Relaxed structures: GaAs0.625P0.375/Al0.625Ga0.375As on GaAs(001)

Each layer is strained to the substrate's lattice, and an alloy is one quasirandom cell.

A superlattice of the two layers (Al17As41Ga31P7), relaxed in r2SCAN:
96
Lattice="7.9917 0 0 0 7.9917 0 0 0 33.4887" pbc="T T T"
Ga 3.996 0.001 0.647
Ga 3.996 3.995 0.634
Ga 0 4.011 0.65
Ga 0 7.977 0.664
As 2.006 4.005 2.046
As 5.986 4.005 2.046
As 2.006 7.983 2.068
As 5.986 7.983 2.067
Ga 2 2.008 3.446
Ga 5.992 2.009 3.446
Ga 2.043 5.984 3.481
Ga 5.949 5.984 3.481
As 0 5.977 4.847
P 3.996 5.976 4.836
As 0 2.016 4.851
As 3.996 2.014 4.85
Ga 3.996 4.049 6.238
Ga 3.996 7.937 6.167
Ga 0 7.99 6.219
Ga 0 4 6.288
P 2.013 4.012 7.583
P 5.979 4.012 7.583
As 2.014 7.977 7.589
As 5.977 7.977 7.589
Ga 2.05 2.048 8.919
Ga 5.941 2.048 8.919
Ga 2.001 5.945 8.964
Ga 5.991 5.945 8.964
As 0 2.013 10.279
P 3.996 2.016 10.276
P 0 5.975 10.275
P 3.996 5.976 10.276
Ga 0 4.049 11.649
Ga 3.996 3.999 11.602
Ga 0 7.935 11.619
Ga 3.996 7.99 11.57
As 2.014 4.013 13.028
As 5.978 4.013 13.028
As 2.015 7.974 13.007
As 5.976 7.974 13.007
Ga 1.999 1.994 14.395
Ga 5.992 1.994 14.395
Ga 2.057 5.997 14.452
Ga 5.935 5.997 14.453
As 0 1.994 15.808
As 3.996 1.99 15.808
As 0 5.998 15.807
P 3.996 5.998 15.83
Al 0 3.999 17.205
Ga 3.996 4.031 17.176
Al 0 7.989 17.216
Al 3.996 7.951 17.19
As 2.004 4.002 18.609
As 5.987 4.002 18.608
As 2.006 7.985 18.614
As 5.986 7.985 18.613
Al 2.007 2 20.016
Al 5.984 2 20.015
Al 1.999 5.991 20.029
Al 5.992 5.991 20.028
As 3.997 1.998 21.435
As 7.991 1.998 21.419
As 3.997 5.993 21.437
As 7.991 5.994 21.434
Al 0.003 0.003 22.84
Ga 0 3.993 22.844
Ga 3.995 3.995 22.849
Ga 3.997 0 22.851
As 1.996 0.001 24.258
As 5.998 0.001 24.255
As 1.997 3.995 24.259
As 5.994 3.995 24.257
Al 1.998 1.999 25.664
Ga 5.992 1.999 25.668
Al 1.998 5.993 25.663
Ga 5.992 5.993 25.667
As 0.003 1.998 27.078
As 3.993 1.996 27.079
As 0.003 5.994 27.078
As 3.993 5.996 27.081
Al 4 0.002 28.495
Al 7.989 0 28.487
Ga 3.998 3.994 28.492
Al 7.988 3.996 28.486
As 1.996 0.002 29.9
As 5.997 0.003 29.904
As 1.993 3.993 29.905
As 5.998 3.993 29.909
Al 1.992 1.996 31.32
Al 6 1.996 31.322
Al 2 5.996 31.309
Al 5.991 5.996 31.311
As 0.001 1.996 32.741
As 3.995 1.995 32.717
As 0.001 5.996 32.715
As 3.995 5.997 32.717
